Relaxed surfaces of CsTe2Rh10Al8 (Amm2)

Miller indices refer to the conventional cell with roughly a = 4.2 Å, b = 4.2 Å, c = 41.2 Å. A slab's termination, or an adsorbate's site, needn't be the most stable one. Unless it was free, the lattice is the bulk crystal's, which may come from another functional.

A (100) slab with Al4CsRh7Te4 beyond the crystal's formula (Al20Cs3Rh27Te8, net moment 2.1 μB), relaxed in r2SCAN:
58
Lattice="4.1801 0 0 2.09 20.7084 0 0 0 28.9407" pbc="T T F"
Te 2.09 5.251 8.118
Rh 4.18 15.854 8.447
Te 2.09 17.322 8.354
Cs 4.18 1.544 8.797
Al 4.18 8.29 10.186
Al 4.18 11.277 10.216
Al 4.18 5.316 10.295
Rh 2.09 6.848 10.289
Rh 2.09 9.775 10.325
Rh 2.09 12.729 10.346
Al 4.18 14.285 10.289
Rh 2.09 3.984 10.394
Rh 2.09 15.673 10.367
Te 2.09 2.182 12.272
Al 2.09 8.319 12.344
Al 2.09 11.258 12.337
Rh 4.18 3.853 12.411
Al 2.09 5.384 12.396
Rh 4.18 6.848 12.4
Rh 4.18 9.788 12.385
Rh 4.18 12.724 12.4
Al 2.09 14.187 12.39
Rh 4.18 15.691 12.42
Te 2.09 17.349 12.372
Rh 2.09 3.87 14.47
Al 4.18 5.249 14.47
Rh 2.09 6.847 14.47
Al 4.18 8.307 14.47
Rh 2.09 9.78 14.47
Al 4.18 11.265 14.47
Rh 2.09 12.714 14.47
Al 4.18 14.299 14.47
Rh 2.09 15.703 14.47
Cs 2.09 20.657 14.47
Rh 4.18 3.853 16.529
Al 2.09 5.384 16.545
Rh 4.18 6.848 16.541
Rh 4.18 12.724 16.541
Rh 4.18 15.691 16.521
Al 2.09 8.319 16.597
Rh 4.18 9.788 16.555
Al 2.09 11.258 16.604
Al 2.09 14.187 16.551
Te 2.09 17.349 16.569
Te 2.09 2.182 16.668
Rh 2.09 3.984 18.547
Al 4.18 5.316 18.646
Rh 2.09 9.775 18.616
Rh 2.09 12.729 18.594
Rh 2.09 15.673 18.574
Rh 2.09 6.848 18.652
Al 4.18 11.277 18.724
Al 4.18 14.285 18.652
Al 4.18 8.29 18.754
Cs 4.18 1.544 20.144
Rh 4.18 15.854 20.494
Te 2.09 17.322 20.587
Te 2.09 5.251 20.823

A (100) slab with Al4CsRh5Te4 beyond the crystal's formula (Al20Cs3Rh25Te8), relaxed in r2SCAN:
56
Lattice="4.1801 0 0 2.09 20.7084 0 0 0 28.9407" pbc="T T F"
Te 2.09 5.265 8.137
Te 2.09 17.574 8.754
Cs 4.18 0.976 9.118
Al 4.18 8.294 10.186
Al 4.18 11.293 10.209
Al 4.18 5.303 10.282
Rh 2.09 6.849 10.292
Rh 2.09 9.789 10.32
Al 4.18 14.324 10.263
Rh 2.09 3.969 10.39
Rh 2.09 12.768 10.358
Rh 2.09 15.673 10.372
Te 2.09 2.18 12.284
Al 2.09 8.323 12.343
Al 2.09 11.255 12.334
Rh 4.18 3.853 12.411
Al 2.09 5.382 12.389
Rh 4.18 6.847 12.398
Rh 4.18 9.788 12.382
Rh 4.18 12.719 12.398
Al 2.09 14.179 12.413
Rh 4.18 15.682 12.424
Te 2.09 17.347 12.377
Rh 2.09 3.874 14.47
Al 4.18 5.253 14.47
Rh 2.09 6.845 14.47
Al 4.18 8.305 14.47
Rh 2.09 9.778 14.47
Al 4.18 11.259 14.47
Rh 2.09 12.702 14.47
Al 4.18 14.284 14.47
Rh 2.09 15.692 14.47
Cs 2.09 20.646 14.47
Rh 4.18 3.853 16.529
Rh 4.18 6.847 16.542
Rh 4.18 12.719 16.543
Al 2.09 14.179 16.528
Rh 4.18 15.682 16.517
Al 2.09 5.382 16.552
Al 2.09 8.323 16.598
Rh 4.18 9.788 16.558
Al 2.09 11.255 16.607
Te 2.09 17.347 16.564
Te 2.09 2.18 16.656
Rh 2.09 3.969 18.551
Rh 2.09 6.849 18.649
Rh 2.09 9.789 18.621
Rh 2.09 12.768 18.583
Rh 2.09 15.673 18.568
Al 4.18 5.303 18.659
Al 4.18 11.293 18.732
Al 4.18 14.324 18.678
Al 4.18 8.294 18.754
Cs 4.18 0.976 19.822
Te 2.09 17.574 20.187
Te 2.09 5.265 20.804

A (100) slab with CsRhTe2 beyond the crystal's formula (Al24Cs4Rh31Te8), relaxed in r2SCAN:
67
Lattice="4.1801 0 0 2.09 20.7084 0 0 0 33.1275" pbc="T T F"
Te 2.09 5.292 8.116
Cs 4.18 1.922 8.561
Al 4.18 5.347 10.33
Rh 2.09 6.823 10.318
Al 4.18 8.353 10.3
Rh 2.09 3.999 10.402
Rh 2.09 9.725 10.379
Te 2.09 17.062 11.874
Te 2.09 2.176 12.244
Al 2.09 11.324 12.253
Rh 4.18 3.848 12.426
Al 2.09 5.388 12.417
Rh 4.18 6.848 12.434
Al 2.09 8.351 12.362
Rh 4.18 9.841 12.407
Al 2.09 14.251 12.364
Rh 4.18 12.778 12.466
Rh 4.18 15.694 12.574
Cs 2.09 20.367 14.127
Al 4.18 11.293 14.442
Rh 2.09 3.838 14.487
Al 4.18 5.24 14.495
Rh 2.09 6.835 14.498
Al 4.18 8.332 14.455
Rh 2.09 9.805 14.486
Rh 2.09 12.737 14.491
Al 4.18 14.295 14.538
Rh 2.09 15.699 14.493
Te 2.09 2.114 16.564
Rh 4.18 3.816 16.564
Al 2.09 5.308 16.564
Rh 4.18 6.828 16.564
Al 2.09 8.314 16.564
Rh 4.18 9.797 16.564
Al 2.09 11.278 16.564
Rh 4.18 12.74 16.564
Al 2.09 14.266 16.564
Rh 4.18 15.742 16.564
Te 2.09 17.394 16.564
Rh 2.09 3.838 18.64
Al 4.18 5.24 18.633
Rh 2.09 6.835 18.63
Rh 2.09 9.805 18.642
Rh 2.09 12.737 18.637
Al 4.18 14.295 18.589
Rh 2.09 15.699 18.635
Al 4.18 8.332 18.672
Al 4.18 11.293 18.686
Cs 2.09 20.367 19.001
Rh 4.18 15.694 20.554
Rh 4.18 3.848 20.702
Al 2.09 5.388 20.71
Rh 4.18 6.848 20.694
Rh 4.18 9.841 20.721
Rh 4.18 12.778 20.661
Al 2.09 8.351 20.765
Al 2.09 14.251 20.764
Te 2.09 2.176 20.883
Al 2.09 11.324 20.875
Te 2.09 17.062 21.254
Rh 2.09 3.999 22.725
Rh 2.09 9.725 22.749
Al 4.18 5.347 22.797
Rh 2.09 6.823 22.81
Al 4.18 8.353 22.827
Cs 4.18 1.922 24.567
Te 2.09 5.292 25.012

A (100) slab with Al4CsRh9Te4 beyond the crystal's formula (Al20Cs3Rh29Te8, net moment 2.7 μB), relaxed in r2SCAN:
60
Lattice="4.1801 0 0 2.09 20.7084 0 0 0 28.9407" pbc="T T F"
Te 2.09 3.209 7.784
Te 2.09 17.281 8.239
Rh 4.18 4.528 8.265
Rh 4.18 15.835 8.405
Cs 4.18 0.516 9.444
Al 4.18 8.417 10.186
Al 4.18 11.383 10.204
Rh 2.09 4.062 10.286
Rh 2.09 6.965 10.331
Rh 2.09 9.899 10.323
Rh 2.09 12.842 10.347
Al 4.18 14.385 10.32
Al 4.18 5.453 10.412
Rh 2.09 15.781 10.363
Te 2.09 2.304 12.259
Al 2.09 8.424 12.331
Al 2.09 11.368 12.335
Rh 4.18 3.959 12.402
Al 2.09 5.482 12.394
Rh 4.18 6.96 12.421
Rh 4.18 9.896 12.39
Rh 4.18 12.835 12.404
Al 2.09 14.301 12.397
Rh 4.18 15.814 12.417
Te 2.09 17.479 12.357
Cs 4.18 0.066 14.47
Rh 2.09 3.948 14.47
Al 4.18 5.358 14.47
Rh 2.09 6.954 14.47
Al 4.18 8.423 14.47
Rh 2.09 9.893 14.47
Al 4.18 11.376 14.47
Rh 2.09 12.828 14.47
Al 4.18 14.418 14.47
Rh 2.09 15.827 14.47
Rh 4.18 3.959 16.539
Al 2.09 5.482 16.547
Rh 4.18 6.96 16.52
Rh 4.18 12.835 16.536
Al 2.09 14.301 16.544
Rh 4.18 15.814 16.524
Al 2.09 8.424 16.61
Rh 4.18 9.896 16.55
Al 2.09 11.368 16.606
Te 2.09 17.479 16.584
Te 2.09 2.304 16.682
Al 4.18 5.453 18.529
Rh 2.09 6.965 18.61
Rh 2.09 9.899 18.618
Rh 2.09 12.842 18.594
Al 4.18 14.385 18.621
Rh 2.09 15.781 18.578
Rh 2.09 4.062 18.655
Al 4.18 11.383 18.737
Al 4.18 8.417 18.755
Cs 4.18 0.516 19.497
Rh 4.18 15.835 20.535
Rh 4.18 4.528 20.676
Te 2.09 17.281 20.702
Te 2.09 3.209 21.157

A (100) slab with Al2CsRh7Te4 beyond the crystal's formula (Al18Cs3Rh27Te8, net moment 1.4 μB), relaxed in r2SCAN:
56
Lattice="4.1801 0 0 2.09 20.7084 0 0 0 28.9407" pbc="T T F"
Te 2.09 16.836 8.038
Te 2.09 5.3 8.106
Rh 4.18 15.441 8.373
Cs 4.18 1.806 8.633
Al 4.18 5.388 10.301
Rh 2.09 6.884 10.281
Al 4.18 8.416 10.258
Rh 2.09 4.035 10.392
Rh 2.09 9.888 10.368
Rh 2.09 12.67 10.39
Al 4.18 14.185 10.394
Rh 2.09 15.67 10.353
Te 2.09 2.231 12.268
Al 2.09 8.373 12.317
Rh 4.18 3.898 12.409
Al 2.09 5.436 12.395
Rh 4.18 6.886 12.405
Rh 4.18 9.819 12.4
Al 2.09 11.264 12.361
Rh 4.18 12.707 12.422
Al 2.09 14.16 12.38
Rh 4.18 15.695 12.422
Te 2.09 17.342 12.358
Rh 2.09 3.907 14.47
Al 4.18 5.293 14.47
Rh 2.09 6.886 14.47
Al 4.18 8.36 14.47
Rh 2.09 9.796 14.47
Al 4.18 11.262 14.47
Rh 2.09 12.715 14.47
Al 4.18 14.264 14.47
Rh 2.09 15.681 14.47
Cs 2.09 20.687 14.47
Rh 4.18 3.898 16.531
Al 2.09 5.436 16.545
Rh 4.18 6.886 16.536
Rh 4.18 9.819 16.54
Rh 4.18 12.707 16.519
Rh 4.18 15.695 16.519
Al 2.09 8.373 16.624
Al 2.09 11.264 16.58
Al 2.09 14.16 16.56
Te 2.09 17.342 16.583
Te 2.09 2.231 16.673
Rh 2.09 4.035 18.549
Al 4.18 14.185 18.547
Al 4.18 5.388 18.64
Rh 2.09 9.888 18.572
Rh 2.09 12.67 18.551
Rh 2.09 15.67 18.588
Rh 2.09 6.884 18.659
Al 4.18 8.416 18.683
Cs 4.18 1.806 20.308
Rh 4.18 15.441 20.568
Te 2.09 5.3 20.834
Te 2.09 16.836 20.903

A (100) slab with Al20Rh25Te6 beyond the crystal's formula (Al28CsRh35Te8), relaxed in r2SCAN:
72
Lattice="4.1801 0 0 2.09 20.7084 0 0 0 28.9407" pbc="T T F"
Te 2.09 2.775 7.787
Te 2.09 17.143 7.829
Al 2.09 5.588 8.124
Al 2.09 8.482 8.097
Al 2.09 11.421 8.099
Al 2.09 14.32 8.14
Rh 4.18 7.023 8.295
Rh 4.18 9.951 8.256
Rh 4.18 12.881 8.301
Rh 4.18 4.155 8.354
Rh 4.18 15.752 8.372
Rh 2.09 4.09 10.285
Rh 2.09 7.025 10.323
Al 4.18 8.477 10.27
Rh 2.09 9.947 10.318
Al 4.18 11.418 10.272
Rh 2.09 12.87 10.328
Rh 2.09 15.817 10.307
Al 4.18 5.482 10.357
Al 4.18 14.418 10.367
Te 2.09 2.347 12.272
Te 2.09 17.545 12.321
Rh 4.18 4.003 12.385
Al 2.09 5.478 12.386
Rh 4.18 6.991 12.401
Al 2.09 8.458 12.381
Rh 4.18 9.942 12.396
Al 2.09 11.427 12.382
Rh 4.18 12.892 12.403
Al 2.09 14.406 12.389
Rh 4.18 15.886 12.394
Cs 4.18 0.083 14.47
Rh 2.09 3.956 14.47
Al 4.18 5.37 14.47
Rh 2.09 6.97 14.47
Al 4.18 8.443 14.47
Rh 2.09 9.939 14.47
Al 4.18 11.437 14.47
Rh 2.09 12.908 14.47
Al 4.18 14.508 14.47
Rh 2.09 15.915 14.47
Rh 4.18 6.991 16.539
Rh 4.18 9.942 16.545
Rh 4.18 12.892 16.538
Rh 4.18 15.886 16.547
Rh 4.18 4.003 16.556
Al 2.09 5.478 16.554
Al 2.09 8.458 16.56
Al 2.09 11.427 16.559
Al 2.09 14.406 16.552
Te 2.09 17.545 16.62
Te 2.09 2.347 16.669
Al 4.18 5.482 18.584
Rh 2.09 7.025 18.617
Rh 2.09 9.947 18.623
Rh 2.09 12.87 18.613
Al 4.18 14.418 18.573
Rh 2.09 15.817 18.634
Rh 2.09 4.09 18.656
Al 4.18 8.477 18.67
Al 4.18 11.418 18.669
Rh 4.18 4.155 20.587
Rh 4.18 7.023 20.646
Rh 4.18 12.881 20.639
Rh 4.18 15.752 20.569
Rh 4.18 9.951 20.684
Al 2.09 5.588 20.817
Al 2.09 8.482 20.844
Al 2.09 11.421 20.842
Al 2.09 14.32 20.801
Te 2.09 17.143 21.111
Te 2.09 2.775 21.154
